Relaxed structures from a DFT study of an adlayer of SiH3 on Si-terminated Mo3Si(110)

They can include metastable forms and reference structures, such as a clean host or a free molecule. Learned potentials proposed many of the starting structures, and made any amorphous part.

A slab (H3Mo48Si25), relaxed in rev-vdW-DF2 with the first 32 atoms held:
76
Lattice="11.9807 0 0 -3.9936 11.2955 0 0 0 22.5" pbc="T T F"
Si 5.99 0 6
Si 9.984 1.412 6
Si 1.997 2.824 6
Si 5.99 4.236 6
Si -1.997 5.648 6
Si 1.997 7.06 6
Si 5.99 8.472 6
Si -1.997 9.884 6
Mo 0.499 0.706 6.865
Mo 3.494 0.706 6.865
Mo -0.499 3.53 6.865
Mo 8.486 3.53 6.865
Mo 4.493 6.354 6.865
Mo 7.488 6.354 6.865
Mo 0.499 9.178 6.865
Mo 3.494 9.178 6.865
Mo 7.987 0.706 7.729
Mo 5.99 2.118 7.729
Mo 3.994 3.53 7.729
Mo 1.997 4.942 7.729
Mo 0 6.354 7.729
Mo -1.997 7.766 7.729
Mo 7.987 9.178 7.729
Mo 5.99 10.589 7.729
Mo 1.498 2.118 8.594
Mo 10.483 2.118 8.594
Mo 6.489 4.942 8.594
Mo 9.485 4.942 8.594
Mo 2.496 7.766 8.594
Mo 5.491 7.766 8.594
Mo -1.498 10.589 8.594
Mo 1.498 10.589 8.594
Si 0.009 0.009 9.431
Si 3.991 1.416 9.429
Si 7.987 2.838 9.438
Si 0 4.223 9.438
Si 3.996 5.644 9.428
Si 7.978 7.051 9.431
Si 0.014 8.479 9.437
Si 3.98 9.877 9.437
Mo 9.422 0.618 10.316
Mo 6.521 0.806 10.32
Mo 5.425 3.471 10.34
Mo 2.563 3.59 10.341
Mo 1.467 6.257 10.319
Mo -1.434 6.443 10.316
Mo -2.556 9.09 10.318
Mo 6.55 9.266 10.318
Mo -0.017 2.096 11.149
Mo 9.984 3.531 11.15
Mo 8.004 4.964 11.15
Mo 1.993 0.699 11.156
Mo 5.994 6.362 11.156
Mo 4.003 7.781 11.156
Mo 1.998 9.178 11.161
Mo -0.009 10.575 11.157
Mo 7.562 2.2 12.075
Mo 0.426 4.863 12.074
Mo 8.442 7.702 12.106
Mo -0.45 7.824 12.114
Mo 4.445 10.533 12.113
Mo 7.534 10.655 12.107
Mo 4.384 1.956 12.21
Mo 3.605 5.107 12.207
Si 6.046 0.055 12.692
Si 9.935 1.346 12.69
Si 1.968 2.894 12.713
Si 6.015 4.164 12.711
Si -1.947 5.715 12.691
Si 1.942 7.005 12.691
Si 6.037 8.541 12.688
Si -2.042 9.815 12.687
H 4.538 1.865 14.001
H 3.452 5.206 13.996
Si 3.977 3.528 14.098
H 3.988 3.532 15.583

A slab (H3Mo48Si25), relaxed in rev-vdW-DF2 with the first 32 atoms held:
76
Lattice="11.9807 0 0 -3.9936 11.2955 0 0 0 22.5" pbc="T T F"
Si 5.99 0 6
Si 9.984 1.412 6
Si 1.997 2.824 6
Si 5.99 4.236 6
Si -1.997 5.648 6
Si 1.997 7.06 6
Si 5.99 8.472 6
Si -1.997 9.884 6
Mo 0.499 0.706 6.865
Mo 3.494 0.706 6.865
Mo -0.499 3.53 6.865
Mo 8.486 3.53 6.865
Mo 4.493 6.354 6.865
Mo 7.488 6.354 6.865
Mo 0.499 9.178 6.865
Mo 3.494 9.178 6.865
Mo 7.987 0.706 7.729
Mo 5.99 2.118 7.729
Mo 3.994 3.53 7.729
Mo 1.997 4.942 7.729
Mo 0 6.354 7.729
Mo -1.997 7.766 7.729
Mo 7.987 9.178 7.729
Mo 5.99 10.589 7.729
Mo 1.498 2.118 8.594
Mo 10.483 2.118 8.594
Mo 6.489 4.942 8.594
Mo 9.485 4.942 8.594
Mo 2.496 7.766 8.594
Mo 5.491 7.766 8.594
Mo -1.498 10.589 8.594
Mo 1.498 10.589 8.594
Si -0.001 0.016 9.439
Si 3.984 1.397 9.438
Si -0.011 4.22 9.434
Si 4.009 5.652 9.439
Si 7.977 7.044 9.434
Si 0.001 8.472 9.439
Si 3.983 9.87 9.438
Si 7.993 2.832 9.451
Mo 9.395 0.642 10.319
Mo 6.54 0.777 10.292
Mo 5.461 3.423 10.319
Mo 2.556 3.612 10.313
Mo 1.45 6.266 10.308
Mo -2.562 9.103 10.308
Mo 6.547 9.261 10.313
Mo -1.45 6.42 10.352
Mo 1.993 0.702 11.16
Mo 0.001 2.118 11.157
Mo 9.99 3.524 11.151
Mo 7.98 4.945 11.152
Mo 5.991 6.354 11.157
Mo 3.992 7.76 11.16
Mo 1.991 9.172 11.161
Mo -0.002 10.582 11.161
Mo 4.432 2.035 12.081
Mo 0.468 4.892 12.087
Mo 3.529 5.003 12.109
Mo 8.451 7.72 12.087
Mo -0.434 7.857 12.083
Mo 4.436 10.505 12.081
Mo 7.536 10.642 12.108
Mo 7.597 2.271 12.244
Si 6.058 0.094 12.665
Si 9.957 1.302 12.681
Si 2.036 2.887 12.683
Si 5.897 4.173 12.681
Si 1.954 6.995 12.69
Si 6.038 8.529 12.683
Si -2.042 9.822 12.69
Si -1.941 5.728 12.761
Si 8.73 3.874 13.858
H 7.659 2.362 14.023
H 9.833 3.361 14.743
H 7.877 4.742 14.742

A slab (H3Mo48Si25), relaxed in rev-vdW-DF2 with the first 32 atoms held:
76
Lattice="11.9807 0 0 -3.9936 11.2955 0 0 0 22.5" pbc="T T F"
Si 5.99 0 6
Si 9.984 1.412 6
Si 1.997 2.824 6
Si 5.99 4.236 6
Si -1.997 5.648 6
Si 1.997 7.06 6
Si 5.99 8.472 6
Si -1.997 9.884 6
Mo 0.499 0.706 6.865
Mo 3.494 0.706 6.865
Mo -0.499 3.53 6.865
Mo 8.486 3.53 6.865
Mo 4.493 6.354 6.865
Mo 7.488 6.354 6.865
Mo 0.499 9.178 6.865
Mo 3.494 9.178 6.865
Mo 7.987 0.706 7.729
Mo 5.99 2.118 7.729
Mo 3.994 3.53 7.729
Mo 1.997 4.942 7.729
Mo 0 6.354 7.729
Mo -1.997 7.766 7.729
Mo 7.987 9.178 7.729
Mo 5.99 10.589 7.729
Mo 1.498 2.118 8.594
Mo 10.483 2.118 8.594
Mo 6.489 4.942 8.594
Mo 9.485 4.942 8.594
Mo 2.496 7.766 8.594
Mo 5.491 7.766 8.594
Mo -1.498 10.589 8.594
Mo 1.498 10.589 8.594
Si 0.006 0.009 9.442
Si 3.985 1.404 9.428
Si 8.006 2.836 9.446
Si -0.018 4.225 9.443
Si 4.001 5.654 9.427
Si 7.975 7.051 9.441
Si 0.002 8.484 9.438
Si 3.993 9.872 9.438
Mo 9.458 0.609 10.325
Mo 6.56 0.793 10.312
Mo 5.435 3.444 10.317
Mo 2.553 3.616 10.318
Mo 1.428 6.266 10.313
Mo -1.468 6.454 10.321
Mo -2.58 9.114 10.31
Mo 6.569 9.255 10.313
Mo 3.975 7.746 11.137
Mo 0.017 10.607 11.139
Mo 1.996 0.714 11.159
Mo 0.002 2.118 11.177
Mo 9.988 3.534 11.173
Mo 7.99 4.943 11.178
Mo 5.99 6.345 11.156
Mo 1.996 9.177 11.154
Mo 4.451 2.055 12.102
Mo 7.541 2.168 12.116
Mo 0.441 4.886 12.112
Mo 3.539 5.005 12.1
Mo -0.445 7.841 12.091
Mo 4.44 10.503 12.09
Mo 8.379 7.707 12.214
Mo 7.585 10.662 12.252
Si 5.965 8.517 12.642
Si -1.969 9.829 12.642
Si 6.041 0.063 12.683
Si 9.941 1.33 12.707
Si 2.042 2.893 12.69
Si 5.948 4.166 12.689
Si -1.964 5.74 12.714
Si 1.948 6.993 12.684
H 7.544 10.538 14.101
Si 8.05 8.963 14.412
H -2.77 9.29 15.318
H 6.886 8.747 15.353

A slab (H12Mo48Si28), relaxed in rev-vdW-DF2 with the first 32 atoms held:
88
Lattice="11.9807 0 0 -3.9936 11.2955 0 0 0 22.5" pbc="T T F"
Si 5.99 0 6
Si 9.984 1.412 6
Si 1.997 2.824 6
Si 5.99 4.236 6
Si -1.997 5.648 6
Si 1.997 7.06 6
Si 5.99 8.472 6
Si -1.997 9.884 6
Mo 0.499 0.706 6.865
Mo 3.494 0.706 6.865
Mo -0.499 3.53 6.865
Mo 8.486 3.53 6.865
Mo 4.493 6.354 6.865
Mo 7.488 6.354 6.865
Mo 0.499 9.178 6.865
Mo 3.494 9.178 6.865
Mo 7.987 0.706 7.729
Mo 5.99 2.118 7.729
Mo 3.994 3.53 7.729
Mo 1.997 4.942 7.729
Mo 0 6.354 7.729
Mo -1.997 7.766 7.729
Mo 7.987 9.178 7.729
Mo 5.99 10.589 7.729
Mo 1.498 2.118 8.594
Mo 10.483 2.118 8.594
Mo 6.489 4.942 8.594
Mo 9.485 4.942 8.594
Mo 2.496 7.766 8.594
Mo 5.491 7.766 8.594
Mo -1.498 10.589 8.594
Mo 1.498 10.589 8.594
Si 3.999 1.423 9.418
Si 7.98 2.81 9.419
Si 0.005 4.247 9.419
Si 3.987 5.634 9.419
Si 7.992 7.071 9.418
Si -0.007 8.458 9.419
Si 3.999 9.895 9.419
Si 7.98 11.282 9.419
Mo 9.445 0.633 10.347
Mo 5.452 3.457 10.346
Mo 1.458 6.281 10.347
Mo -2.535 9.105 10.346
Mo 6.528 0.779 10.351
Mo 2.535 3.603 10.351
Mo -1.459 6.427 10.351
Mo 6.528 9.251 10.351
Mo 1.996 0.706 11.135
Mo 0 2.117 11.128
Mo 9.984 3.53 11.134
Mo 7.987 4.94 11.127
Mo 5.99 6.353 11.134
Mo 3.993 7.764 11.128
Mo 1.996 9.177 11.134
Mo -0.001 10.588 11.127
Mo 4.385 1.951 12.196
Mo 7.596 2.284 12.205
Mo 0.391 4.776 12.197
Mo 3.603 5.108 12.206
Mo 8.379 7.599 12.196
Mo -0.391 7.932 12.205
Mo 4.384 10.423 12.197
Mo 7.597 10.755 12.206
Si 5.977 0.033 12.711
Si 9.992 1.376 12.708
Si 1.983 2.857 12.711
Si 5.998 4.199 12.708
Si 9.971 5.681 12.711
Si 2.005 7.023 12.708
Si 5.976 8.504 12.711
Si -1.99 9.846 12.707
H 4.569 1.877 13.984
H 7.404 2.35 13.991
H 0.577 4.703 13.985
H 3.411 5.172 13.991
H 8.563 7.525 13.984
H -0.584 7.999 13.99
H 4.571 10.35 13.985
H 7.403 10.821 13.991
Si 7.975 0.698 14.091
Si 3.975 3.518 14.091
Si -0.012 6.347 14.091
Si 7.967 9.165 14.091
H 7.985 0.698 15.577
H 3.987 3.518 15.577
H -0.001 6.347 15.577
H 7.981 9.166 15.577

A slab (H12Mo48Si28), relaxed in rev-vdW-DF2 with the first 32 atoms held:
88
Lattice="11.9807 0 0 -3.9936 11.2955 0 0 0 22.5" pbc="T T F"
Si 5.99 0 6
Si 9.984 1.412 6
Si 1.997 2.824 6
Si 5.99 4.236 6
Si -1.997 5.648 6
Si 1.997 7.06 6
Si 5.99 8.472 6
Si -1.997 9.884 6
Mo 0.499 0.706 6.865
Mo 3.494 0.706 6.865
Mo -0.499 3.53 6.865
Mo 8.486 3.53 6.865
Mo 4.493 6.354 6.865
Mo 7.488 6.354 6.865
Mo 0.499 9.178 6.865
Mo 3.494 9.178 6.865
Mo 7.987 0.706 7.729
Mo 5.99 2.118 7.729
Mo 3.994 3.53 7.729
Mo 1.997 4.942 7.729
Mo 0 6.354 7.729
Mo -1.997 7.766 7.729
Mo 7.987 9.178 7.729
Mo 5.99 10.589 7.729
Mo 1.498 2.118 8.594
Mo 10.483 2.118 8.594
Mo 6.489 4.942 8.594
Mo 9.485 4.942 8.594
Mo 2.496 7.766 8.594
Mo 5.491 7.766 8.594
Mo -1.498 10.589 8.594
Mo 1.498 10.589 8.594
Si 4 1.425 9.418
Si 7.985 2.817 9.431
Si 0.002 4.244 9.429
Si 3.989 5.635 9.413
Si 7.987 7.066 9.435
Si -0.006 8.454 9.422
Si 3.997 9.899 9.421
Si 7.984 11.291 9.429
Mo 9.444 0.633 10.348
Mo 6.533 0.781 10.35
Mo 2.533 3.601 10.341
Mo 1.454 6.274 10.345
Mo -1.457 6.425 10.349
Mo -2.556 9.099 10.318
Mo 6.537 9.273 10.32
Mo 5.454 3.459 10.354
Mo 1.992 0.707 11.137
Mo -0.008 2.101 11.143
Mo 7.998 4.958 11.149
Mo 5.99 6.347 11.128
Mo 3.987 7.766 11.111
Mo 1.995 9.179 11.136
Mo 0 10.588 11.118
Mo 9.988 3.532 11.153
Mo 4.379 1.957 12.206
Mo 7.613 2.273 12.21
Mo 0.383 4.78 12.213
Mo 3.591 5.107 12.19
Mo 8.354 7.7 12.196
Mo -0.394 7.938 12.21
Mo 4.399 10.41 12.213
Mo 7.6 10.663 12.247
Si 5.972 8.484 12.634
Si -1.982 9.848 12.646
Si 5.978 0.031 12.711
Si 10.006 1.328 12.723
Si 1.987 2.867 12.703
Si 6.016 4.204 12.72
Si 9.946 5.743 12.739
Si 1.998 7.023 12.7
H 4.58 1.878 13.988
H 7.414 2.341 13.994
H 0.564 4.729 14.002
H 3.417 5.169 13.983
H -0.58 8.051 13.991
H 4.578 10.323 14
Si 7.969 0.679 14.101
Si 4.071 3.559 14.092
Si -0.067 6.357 14.104
H 7.511 10.522 14.093
Si 8.046 8.951 14.398
H -2.773 9.258 15.316
H 6.893 8.752 15.36
H 7.972 0.685 15.586
H 4.026 3.546 15.578
H -0.029 6.373 15.588

A slab (H12Mo48Si28), relaxed in rev-vdW-DF2 with the first 32 atoms held:
88
Lattice="11.9807 0 0 -3.9936 11.2955 0 0 0 22.5" pbc="T T F"
Si 5.99 0 6
Si 9.984 1.412 6
Si 1.997 2.824 6
Si 5.99 4.236 6
Si -1.997 5.648 6
Si 1.997 7.06 6
Si 5.99 8.472 6
Si -1.997 9.884 6
Mo 0.499 0.706 6.865
Mo 3.494 0.706 6.865
Mo -0.499 3.53 6.865
Mo 8.486 3.53 6.865
Mo 4.493 6.354 6.865
Mo 7.488 6.354 6.865
Mo 0.499 9.178 6.865
Mo 3.494 9.178 6.865
Mo 7.987 0.706 7.729
Mo 5.99 2.118 7.729
Mo 3.994 3.53 7.729
Mo 1.997 4.942 7.729
Mo 0 6.354 7.729
Mo -1.997 7.766 7.729
Mo 7.987 9.178 7.729
Mo 5.99 10.589 7.729
Mo 1.498 2.118 8.594
Mo 10.483 2.118 8.594
Mo 6.489 4.942 8.594
Mo 9.485 4.942 8.594
Mo 2.496 7.766 8.594
Mo 5.491 7.766 8.594
Mo -1.498 10.589 8.594
Mo 1.498 10.589 8.594
Si 3.983 1.42 9.415
Si 7.984 2.823 9.44
Si -0.003 4.236 9.429
Si 3.986 5.632 9.427
Si 7.989 7.057 9.423
Si -0.008 8.453 9.425
Si 3.995 9.88 9.429
Si 7.976 11.277 9.422
Mo 9.412 0.635 10.311
Mo 6.5 0.802 10.295
Mo 5.443 3.449 10.325
Mo 1.467 6.285 10.341
Mo -2.524 9.105 10.326
Mo 2.527 3.597 10.363
Mo -1.466 6.412 10.379
Mo 6.564 9.231 10.357
Mo 1.991 0.701 11.137
Mo -0.027 2.087 11.144
Mo 9.985 3.513 11.135
Mo 7.968 4.926 11.132
Mo 5.988 6.351 11.139
Mo 3.993 7.768 11.132
Mo 1.994 9.185 11.136
Mo 0.006 10.603 11.129
Mo 4.391 10.487 12.037
Mo 4.394 1.953 12.185
Mo 0.392 4.806 12.171
Mo 3.604 5.091 12.216
Mo 8.392 7.635 12.165
Mo -0.386 7.955 12.203
Mo 7.603 10.734 12.228
Mo 7.592 2.25 12.267
Si 6.054 0.075 12.675
Si 9.931 1.306 12.679
Si 1.932 2.83 12.719
Si 5.951 4.158 12.67
Si 2.022 7.027 12.709
Si 5.922 8.504 12.726
Si -1.997 9.843 12.685
Si -2.013 5.707 12.758
Si 8.731 3.802 13.871
H 4.525 1.861 13.986
H 7.582 2.268 14.04
H 0.544 4.685 13.963
H 3.397 5.146 13.999
H 8.548 7.51 13.959
H -0.541 8.003 14.001
H 7.405 10.785 14.015
Si 3.793 3.439 14.104
Si 0.071 6.367 14.088
Si 7.781 9.075 14.106
H 9.867 3.318 14.736
H 7.905 4.684 14.773
H 3.896 3.466 15.586
H 0.065 6.35 15.574
H 7.891 9.083 15.588

A slab (H15Mo48Si29), relaxed in rev-vdW-DF2 with the first 32 atoms held:
92
Lattice="11.9807 0 0 -3.9936 11.2955 0 0 0 22.5" pbc="T T F"
Si 5.99 0 6
Si 9.984 1.412 6
Si 1.997 2.824 6
Si 5.99 4.236 6
Si -1.997 5.648 6
Si 1.997 7.06 6
Si 5.99 8.472 6
Si -1.997 9.884 6
Mo 0.499 0.706 6.865
Mo 3.494 0.706 6.865
Mo -0.499 3.53 6.865
Mo 8.486 3.53 6.865
Mo 4.493 6.354 6.865
Mo 7.488 6.354 6.865
Mo 0.499 9.178 6.865
Mo 3.494 9.178 6.865
Mo 7.987 0.706 7.729
Mo 5.99 2.118 7.729
Mo 3.994 3.53 7.729
Mo 1.997 4.942 7.729
Mo 0 6.354 7.729
Mo -1.997 7.766 7.729
Mo 7.987 9.178 7.729
Mo 5.99 10.589 7.729
Mo 1.498 2.118 8.594
Mo 10.483 2.118 8.594
Mo 6.489 4.942 8.594
Mo 9.485 4.942 8.594
Mo 2.496 7.766 8.594
Mo 5.491 7.766 8.594
Mo -1.498 10.589 8.594
Mo 1.498 10.589 8.594
Si 3.992 1.429 9.415
Si 7.983 2.82 9.431
Si 0.001 4.237 9.413
Si 3.978 5.625 9.413
Si 8.001 7.072 9.427
Si -0.008 8.457 9.42
Si 4.003 9.907 9.431
Si 7.983 11.281 9.421
Mo 6.53 0.791 10.318
Mo 5.431 3.465 10.334
Mo 1.452 6.279 10.328
Mo 6.537 9.235 10.348
Mo 9.445 0.635 10.366
Mo 2.523 3.606 10.372
Mo -1.45 6.418 10.365
Mo -2.523 9.106 10.368
Mo 2.001 0.714 11.12
Mo -0.008 2.111 11.136
Mo 9.989 3.533 11.118
Mo 7.982 4.934 11.127
Mo 5.975 6.337 11.132
Mo 3.983 7.758 11.094
Mo 1.998 9.178 11.129
Mo 0.024 10.608 11.122
Mo 4.337 10.459 12.142
Mo 4.392 1.959 12.193
Mo 7.562 2.286 12.151
Mo 0.4 4.785 12.172
Mo 3.604 5.111 12.234
Mo 8.37 7.625 12.209
Mo -0.351 7.906 12.204
Mo 7.58 10.708 12.158
Si 6.028 0.086 12.665
Si 1.952 2.832 12.729
Si 5.972 4.182 12.682
Si 9.919 5.653 12.733
Si 2.017 7.023 12.678
Si 5.976 8.408 12.727
Si -1.883 9.915 12.717
Si 10.025 1.358 12.751
H 4.565 1.905 13.992
H 7.411 2.47 14.039
H 0.57 4.747 13.975
H 3.382 5.186 14.01
H 8.631 7.536 13.979
H -0.571 8 13.984
H 4.061 10.511 14.025
H 7.391 10.704 13.97
Si 3.839 3.478 14.106
Si -0.21 6.278 14.097
Si 8.35 9.277 14.098
Si 8.89 2.127 14.586
Si 4.851 9.209 14.562
H 3.742 8.36 15.096
H 9.306 3.44 15.171
H 3.927 3.497 15.59
H -0.083 6.307 15.579
H 8.267 9.244 15.583
H 8.514 1.171 15.671
H 5.595 9.862 15.683

A slab (H15Mo48Si29), relaxed in rev-vdW-DF2 with the first 32 atoms held:
92
Lattice="11.9807 0 0 -3.9936 11.2955 0 0 0 22.5" pbc="T T F"
Si 5.99 0 6
Si 9.984 1.412 6
Si 1.997 2.824 6
Si 5.99 4.236 6
Si -1.997 5.648 6
Si 1.997 7.06 6
Si 5.99 8.472 6
Si -1.997 9.884 6
Mo 0.499 0.706 6.865
Mo 3.494 0.706 6.865
Mo -0.499 3.53 6.865
Mo 8.486 3.53 6.865
Mo 4.493 6.354 6.865
Mo 7.488 6.354 6.865
Mo 0.499 9.178 6.865
Mo 3.494 9.178 6.865
Mo 7.987 0.706 7.729
Mo 5.99 2.118 7.729
Mo 3.994 3.53 7.729
Mo 1.997 4.942 7.729
Mo 0 6.354 7.729
Mo -1.997 7.766 7.729
Mo 7.987 9.178 7.729
Mo 5.99 10.589 7.729
Mo 1.498 2.118 8.594
Mo 10.483 2.118 8.594
Mo 6.489 4.942 8.594
Mo 9.485 4.942 8.594
Mo 2.496 7.766 8.594
Mo 5.491 7.766 8.594
Mo -1.498 10.589 8.594
Mo 1.498 10.589 8.594
Si 3.991 1.413 9.44
Si 7.987 2.818 9.419
Si 0 4.242 9.419
Si 3.997 5.647 9.441
Si 7.991 7.07 9.425
Si -0.002 8.459 9.421
Si 3.996 9.896 9.421
Si 7.983 11.285 9.424
Mo 9.455 0.647 10.349
Mo 6.526 0.793 10.323
Mo 5.435 3.469 10.293
Mo 2.553 3.59 10.292
Mo 1.461 6.267 10.323
Mo -1.468 6.413 10.349
Mo -2.516 9.122 10.364
Mo 6.51 9.233 10.364
Mo 1.992 0.71 11.136
Mo 0.015 2.132 11.135
Mo 9.983 3.53 11.132
Mo 7.971 4.928 11.136
Mo 5.994 6.35 11.139
Mo 3.977 7.764 11.12
Mo 1.997 9.178 11.144
Mo 0.016 10.593 11.122
Mo 4.385 1.972 12.248
Mo 7.583 2.275 12.187
Mo 0.406 4.785 12.186
Mo 3.602 5.087 12.248
Mo 8.38 7.607 12.165
Mo -0.387 7.896 12.182
Mo 4.381 10.458 12.181
Mo 7.596 10.75 12.164
Si 6.016 0.064 12.668
Si 10.031 1.403 12.714
Si 2.054 2.934 12.658
Si 5.934 4.125 12.659
Si 9.938 5.656 12.715
Si 1.973 6.996 12.668
Si 5.967 8.535 12.754
Si -1.972 9.821 12.754
Si 3.248 0.441 13.866
Si 4.745 6.615 13.864
H 4.396 1.966 14.021
H 7.441 2.332 13.99
H 0.546 4.728 13.989
H 3.592 5.092 14.021
H 8.478 7.505 13.969
H -0.59 8.03 13.96
H 4.582 10.326 13.96
H 7.501 10.853 13.969
Si 8.155 0.751 14.093
Si -0.168 6.308 14.093
Si 7.987 9.178 14.079
H 2.12 0.929 14.739
H 5.871 6.125 14.739
H 3.919 7.51 14.754
H 0.083 10.844 14.755
H 8.079 0.716 15.576
H -0.092 6.343 15.576
H 7.989 9.179 15.566

A slab (H15Mo48Si29), relaxed in rev-vdW-DF2 with the first 32 atoms held:
92
Lattice="11.9807 0 0 -3.9936 11.2955 0 0 0 22.5" pbc="T T F"
Si 5.99 0 6
Si 9.984 1.412 6
Si 1.997 2.824 6
Si 5.99 4.236 6
Si -1.997 5.648 6
Si 1.997 7.06 6
Si 5.99 8.472 6
Si -1.997 9.884 6
Mo 0.499 0.706 6.865
Mo 3.494 0.706 6.865
Mo -0.499 3.53 6.865
Mo 8.486 3.53 6.865
Mo 4.493 6.354 6.865
Mo 7.488 6.354 6.865
Mo 0.499 9.178 6.865
Mo 3.494 9.178 6.865
Mo 7.987 0.706 7.729
Mo 5.99 2.118 7.729
Mo 3.994 3.53 7.729
Mo 1.997 4.942 7.729
Mo 0 6.354 7.729
Mo -1.997 7.766 7.729
Mo 7.987 9.178 7.729
Mo 5.99 10.589 7.729
Mo 1.498 2.118 8.594
Mo 10.483 2.118 8.594
Mo 6.489 4.942 8.594
Mo 9.485 4.942 8.594
Mo 2.496 7.766 8.594
Mo 5.491 7.766 8.594
Mo -1.498 10.589 8.594
Mo 1.498 10.589 8.594
Si 3.991 1.424 9.414
Si 7.989 2.823 9.44
Si -0.003 4.233 9.42
Si 3.984 5.625 9.418
Si 7.993 7.069 9.43
Si -0.011 8.455 9.42
Si 3.994 9.891 9.431
Si 7.976 11.279 9.421
Mo 9.416 0.637 10.32
Mo 6.525 0.784 10.297
Mo 5.448 3.449 10.324
Mo 1.463 6.283 10.329
Mo 2.528 3.596 10.367
Mo -1.46 6.407 10.378
Mo -2.525 9.117 10.358
Mo 6.535 9.244 10.359
Mo 1.996 0.715 11.117
Mo -0.025 2.093 11.138
Mo 9.988 3.519 11.134
Mo 7.977 4.936 11.125
Mo 5.979 6.338 11.143
Mo 3.991 7.758 11.105
Mo 1.997 9.173 11.128
Mo 0.018 10.608 11.121
Mo 4.349 10.463 12.145
Mo 4.402 1.96 12.185
Mo 0.397 4.801 12.156
Mo 3.607 5.09 12.227
Mo 8.373 7.652 12.194
Mo -0.349 7.942 12.183
Mo 7.572 10.733 12.175
Mo 7.596 2.266 12.267
Si 6.036 0.088 12.655
Si 9.918 1.3 12.679
Si 1.926 2.82 12.724
Si 5.959 4.163 12.67
Si 2.03 7.016 12.694
Si 5.974 8.411 12.743
Si -1.904 9.919 12.708
Si 9.955 5.708 12.767
Si 8.699 3.826 13.874
H 8.671 7.458 13.942
H 4.53 1.893 13.991
H 7.564 2.226 14.031
H 0.54 4.696 13.956
H 3.391 5.157 14.006
H -0.517 8.026 13.976
H 4.043 10.515 14.028
H 7.42 10.673 14.002
Si 3.757 3.435 14.112
Si -0.013 6.342 14.076
Si 8.334 9.237 14.098
Si 4.86 9.244 14.582
H 9.827 3.346 14.752
H 7.859 4.705 14.77
H 3.769 8.384 15.132
H 3.873 3.466 15.594
H 0.038 6.345 15.562
H 8.299 9.187 15.584
H 5.608 9.918 15.687

A slab (H18Mo48Si30), relaxed in rev-vdW-DF2 with the first 32 atoms held:
96
Lattice="11.9807 0 0 -3.9936 11.2955 0 0 0 22.5" pbc="T T F"
Si 5.99 0 6
Si 9.984 1.412 6
Si 1.997 2.824 6
Si 5.99 4.236 6
Si -1.997 5.648 6
Si 1.997 7.06 6
Si 5.99 8.472 6
Si -1.997 9.884 6
Mo 0.499 0.706 6.865
Mo 3.494 0.706 6.865
Mo -0.499 3.53 6.865
Mo 8.486 3.53 6.865
Mo 4.493 6.354 6.865
Mo 7.488 6.354 6.865
Mo 0.499 9.178 6.865
Mo 3.494 9.178 6.865
Mo 7.987 0.706 7.729
Mo 5.99 2.118 7.729
Mo 3.994 3.53 7.729
Mo 1.997 4.942 7.729
Mo 0 6.354 7.729
Mo -1.997 7.766 7.729
Mo 7.987 9.178 7.729
Mo 5.99 10.589 7.729
Mo 1.498 2.118 8.594
Mo 10.483 2.118 8.594
Mo 6.489 4.942 8.594
Mo 9.485 4.942 8.594
Mo 2.496 7.766 8.594
Mo 5.491 7.766 8.594
Mo -1.498 10.589 8.594
Mo 1.498 10.589 8.594
Si 4.002 1.426 9.42
Si 7.981 2.824 9.423
Si 0.006 4.235 9.423
Si 3.985 5.633 9.42
Si 7.995 7.062 9.444
Si 0.001 8.468 9.428
Si 3.992 9.887 9.428
Si 7.98 11.293 9.444
Mo 9.433 0.637 10.307
Mo 6.54 0.769 10.335
Mo 1.447 6.29 10.335
Mo -1.446 6.423 10.307
Mo -2.541 9.122 10.316
Mo 6.535 9.234 10.316
Mo 5.449 3.494 10.367
Mo 2.539 3.566 10.367
Mo 1.997 0.689 11.123
Mo -0.004 2.129 11.146
Mo 9.984 3.53 11.144
Mo 7.991 4.931 11.146
Mo 5.99 6.37 11.123
Mo 3.986 7.755 11.113
Mo 1.997 9.178 11.124
Mo 0.007 10.601 11.113
Mo -0.378 7.883 12.13
Mo 4.371 10.472 12.13
Mo 4.375 1.953 12.177
Mo 7.583 2.252 12.181
Mo 0.404 4.808 12.181
Mo 3.612 5.107 12.177
Mo 8.424 7.603 12.217
Mo 7.551 10.752 12.217
Si 9.889 1.345 12.658
Si -1.901 5.715 12.658
Si 1.968 7.066 12.693
Si 6.06 8.503 12.706
Si -2.066 9.852 12.706
Si 2.025 11.289 12.694
Si 2.057 2.843 12.753
Si 5.93 4.216 12.752
Si 0.606 1.053 13.831
Si 7.381 6.006 13.83
H 4.193 2.043 13.965
H 7.701 2.137 13.985
H 0.286 4.923 13.985
H 3.794 5.016 13.965
H 8.433 7.629 13.988
H -0.193 7.831 14.035
H 4.186 10.524 14.035
H 7.541 10.726 13.988
Si 5.965 2.056 14.089
Si 2.022 5 14.089
Si -0.948 9.146 14.575
Si 4.941 9.208 14.575
H 1.726 0.595 14.738
H -0.232 1.95 14.708
H 8.22 5.109 14.708
H 6.261 6.464 14.737
H 3.806 8.388 15.1
H 0.188 9.966 15.101
H 5.95 2.076 15.574
H 2.035 4.984 15.574
H -1.732 8.531 15.686
H 5.725 9.824 15.686
